Relaxed surfaces of NiMgSi2O6 (P21/c)

Miller indices refer to the conventional cell with roughly a = 9.6 Å, b = 8.8 Å, c = 5.2 Å, beta = 108.3°. A slab's termination, or an adsorbate's site, needn't be the most stable one. Unless it was free, the lattice is the bulk crystal's, which may come from another functional.

A (110) slab (8 Mg, 8 Ni, 48 O and 16 Si atoms), relaxed in r2SCAN+U:
80
Lattice="5.1541 0 0 -2.1476 12.6694 0 0 0 26.6581" pbc="T T F"
O 1.898 8.572 7.133
O 0.062 2.239 7.255
Ni 0.823 3.93 7.732
O 1.719 5.792 7.689
Ni 2.642 10.233 7.72
O -1.706 12.166 7.789
Si 1.845 7.348 8.132
Si -0.08 0.978 8.202
O -0.822 9.684 8.464
O 2.452 3.298 8.573
O 3.462 0.79 8.727
Mg -0.108 11.507 8.821
Mg 3.168 5.081 8.928
O 3.333 7.222 8.953
O 1.629 10.582 9.345
Si 2.492 1.956 9.446
O -0.159 4.437 9.392
O 0.753 7.644 9.378
Si -0.731 8.392 9.41
O 0.934 1.322 9.563
O 2.051 5.235 10.742
Si 0.467 4.685 10.843
O 3.103 2.196 10.906
Si 1.617 10.918 10.9
O 0.148 11.692 10.941
O -0.861 8.754 10.964
O 2.748 12.043 11.285
O -0.523 5.881 11.466
Mg 4.851 1.606 11.577
Mg 0.776 7.892 11.695
O 0.49 3.454 11.895
Si 3.057 5.726 12.003
O 1.656 9.723 11.987
Si -0.966 11.999 12.109
O 2.465 7.133 12.435
O 1.27 0.827 12.626
Ni 2.217 2.598 12.702
Ni 3.376 8.929 12.747
O 3.053 4.533 13.094
O -0.943 10.809 13.196
O 3.95 1.859 13.462
O -0.046 8.136 13.563
Ni -0.369 3.739 13.91
Ni 0.79 10.07 13.956
O 1.737 11.842 14.032
O 0.542 5.535 14.222
Si 3.973 0.669 14.548
O 1.351 2.946 14.671
Si -0.051 6.943 14.654
O 2.517 9.215 14.762
Mg 2.231 4.777 14.962
Mg -1.844 11.063 15.081
O 3.53 6.787 15.191
O 0.259 0.626 15.373
O 2.858 0.977 15.717
O 3.868 3.915 15.694
Si 1.39 1.75 15.757
Si 2.54 7.984 15.814
O -0.097 10.473 15.752
O 0.955 7.433 15.916
O 2.073 11.346 17.095
Si 3.738 4.277 17.248
Si 0.515 10.713 17.212
O 1.378 2.087 17.313
O 2.254 5.025 17.279
O 3.166 8.231 17.265
O -0.326 5.447 17.705
Mg -0.161 7.588 17.73
Mg 3.115 1.162 17.837
O -0.455 11.879 17.93
O 0.555 9.371 18.084
O 3.829 2.985 18.193
Si 1.162 5.32 18.526
Si 3.087 11.691 18.456
O 4.713 0.503 18.869
Ni 0.365 2.436 18.938
Ni 2.184 8.739 18.925
O 1.288 6.877 18.969
O 2.944 10.43 19.403
O 1.109 4.097 19.524

A (010) slab (8 Mg, 8 Ni, 48 O and 16 Si atoms), relaxed in r2SCAN+U:
80
Lattice="5.1541 0 0 -2.1476 9.1272 0 0 0 31.9327" pbc="T T F"
O 3.734 1.108 7.114
O 0.72 3.449 7.371
Mg 2.313 2.369 7.508
Si 3.776 0.339 8.492
Si -0.043 4.112 8.58
O 1.765 7.858 8.577
O -0.18 5.719 8.681
O 3.476 3.605 8.817
Ni 3.361 6.787 8.779
O 2.292 0.872 9.099
O 4.876 0.963 9.593
O 0.896 3.601 9.921
Si 2.493 4.041 10.131
Si 1.161 0.394 10.179
O 2.493 5.667 10.199
Ni 0.784 6.834 10.168
O -0.951 7.898 10.211
O 3.115 3.313 11.397
Mg -0.312 2.358 11.46
O 1.272 1.117 11.587
O 1.708 8.006 11.556
O -0.106 5.81 11.746
Mg 3.314 6.776 11.735
Ni 2.217 2.293 12.937
O 3.939 1.227 12.966
O 0.502 3.447 12.986
Si 0.506 5.069 13.011
Si 1.798 8.738 12.962
O 2.1 5.538 13.261
O -1.888 8.165 13.502
O 0.691 8.166 14.04
O -0.481 5.538 14.291
Si 3.085 5.063 14.54
O 1.366 1.224 14.564
Ni -0.357 2.296 14.59
O 3.077 3.441 14.554
Si -0.775 8.734 14.573
O 2.473 5.796 15.812
O 3.875 1.11 15.944
Mg 0.748 6.792 15.877
O -0.869 8.017 15.989
Mg 2.258 2.336 16.056
O 0.534 3.331 16.121
Ni 3.364 6.831 17.343
Si 3.781 0.394 17.359
Si -0.078 4.064 17.393
O -0.07 5.686 17.378
O 1.641 7.903 17.369
O 3.488 3.589 17.642
O 2.315 0.962 17.893
O 4.895 0.963 18.431
O 0.907 3.589 18.672
Si 2.5 4.058 18.922
O 2.505 5.68 18.947
Si 1.208 0.39 18.971
Ni 0.789 6.834 18.996
O -0.933 7.9 18.966
Mg -0.307 2.351 20.198
O 3.112 3.317 20.186
O 1.734 8.01 20.346
O 1.298 1.121 20.377
O -0.109 5.814 20.536
Mg 3.318 6.769 20.472
O 3.957 1.229 21.721
O 0.513 3.46 21.734
Ni 2.223 2.293 21.765
Si 0.513 5.086 21.801
Si 1.845 8.733 21.754
O 2.11 5.525 22.012
O -1.87 8.164 22.34
O 0.714 8.255 22.834
O -0.47 5.522 23.115
Ni -0.355 2.34 23.154
O 3.187 3.408 23.251
O 1.241 1.269 23.355
Si 3.049 5.015 23.353
Si -0.77 8.789 23.441
Mg 0.693 6.757 24.425
O 2.286 5.678 24.562
O -0.727 8.019 24.819

A (120) slab (12 Mg, 12 Ni, 72 O and 24 Si atoms), relaxed in r2SCAN+U:
120
Lattice="5.1541 0 0 0.8589 20.2592 0 0 0 29.2246" pbc="T T F"
O 1.92 7.35 7.172
O 1.987 10.148 7.499
Mg 3.385 6.394 7.985
Si 1.977 8.664 8.056
O 4.905 5.246 8.342
Ni 2.724 11.515 8.55
O 3.465 8.318 8.839
O 4.436 10.801 9.084
O 3.49 13.321 9.209
O 0.878 8.575 9.358
Si 4.55 9.288 9.595
O 3.002 16.05 9.553
Si 0.514 5.164 9.714
O 2.144 5.711 9.736
Mg 5.138 12.4 9.965
Si 2.913 14.554 10.07
O 1.703 11.337 10.205
O 0.619 3.737 10.493
O 1.295 14.197 10.503
Ni 3.786 17.463 10.521
O 4.733 6.177 10.726
Ni 2.22 2.838 11.042
O 4.687 19.226 11.044
Si 3.133 5.886 11.089
O 5.434 16.623 11.096
O 4.391 9.142 11.185
O 3.794 1.742 11.333
Mg 0.832 8.006 11.517
O 3.914 14.482 11.478
Si 5.481 15.087 11.551
Si 1.653 11.139 11.777
O 3.122 4.429 11.852
Si 3.884 0.275 11.971
O 2.522 7.068 11.956
Mg 0.982 18.16 12.024
O 5.343 11.876 12.06
Ni 4.816 3.378 12.312
O 2.82 17.482 12.272
O 1.7 9.661 12.428
O 2.771 12.096 12.507
O 0.231 0.018 12.684
O 1.371 2.399 12.824
Ni 3.422 8.678 12.857
O 0.95 14.9 13.009
O 2.805 0.168 13.234
O 0.578 4.95 13.271
Si 4.219 11.792 13.253
O 5.149 7.647 13.398
Si 1.351 0.925 13.502
Mg 2.687 14.085 13.475
Mg 2.303 4.086 13.703
Si 3.445 17.249 13.729
O 5.033 17.808 13.787
O 4.234 10.318 13.908
O 3.91 2.935 14.139
Si 5.136 6.185 14.067
O 4.29 13.048 14.219
O 3.467 15.763 14.348
Ni 0.809 9.368 14.369
O 3.556 5.859 14.534
O 2.457 18.211 14.69
O 2.546 8.307 14.877
Ni 5.204 14.702 14.854
O 1.723 11.022 15.005
O 1.244 0.875 15.086
Si 0.877 17.885 15.157
O 1.779 13.752 15.315
O 0.98 6.262 15.437
Si 2.568 6.821 15.495
Mg 3.711 19.984 15.522
Si 3.803 2.886 15.722
Mg 3.326 9.985 15.748
O 0.864 16.423 15.826
O 2.35 3.642 15.991
Si 1.793 12.278 15.971
O 5.435 19.119 15.952
O 5.062 9.17 16.214
O 3.783 1.412 16.4
Ni 2.591 15.392 16.366
O 4.923 3.792 16.541
O 3.242 11.974 16.717
O 4.313 14.409 16.795
Ni 0.339 0.432 16.912
O 3.193 6.588 16.952
Mg 5.031 5.91 17.2
O 0.67 12.194 17.164
Si 1.27 3.536 17.253
O 3.492 17.003 17.268
Si 4.36 12.931 17.447
O 2.892 19.641 17.372
Si 0.532 8.983 17.673
O 2.098 9.588 17.746
Mg 5.182 16.064 17.707
O 1.361 2.069 17.892
O 1.623 14.928 18.038
O 0.578 7.447 18.127
Si 2.88 18.184 18.135
Ni 2.935 0.973 18.182
O 1.327 4.844 18.181
O 1.281 17.893 18.498
O 4.535 0.073 18.731
Ni 2.227 6.608 18.703
O 4.717 9.873 18.721
O 4.31 12.733 19.018
Si 3.1 9.516 19.154
Mg 0.875 11.67 19.259
O 3.869 18.359 19.488
Si 5.5 18.906 19.51
Si 1.463 14.782 19.629
O 3.01 8.02 19.671
O 5.135 15.495 19.865
O 2.522 10.749 20.015
O 1.577 13.269 20.14
O 2.549 15.752 20.385
Ni 3.289 12.555 20.674
O 1.109 18.824 20.882
Si 4.036 15.406 21.167
Mg 2.63 17.677 21.238
O 4.026 13.922 21.724
O 4.094 16.72 22.052
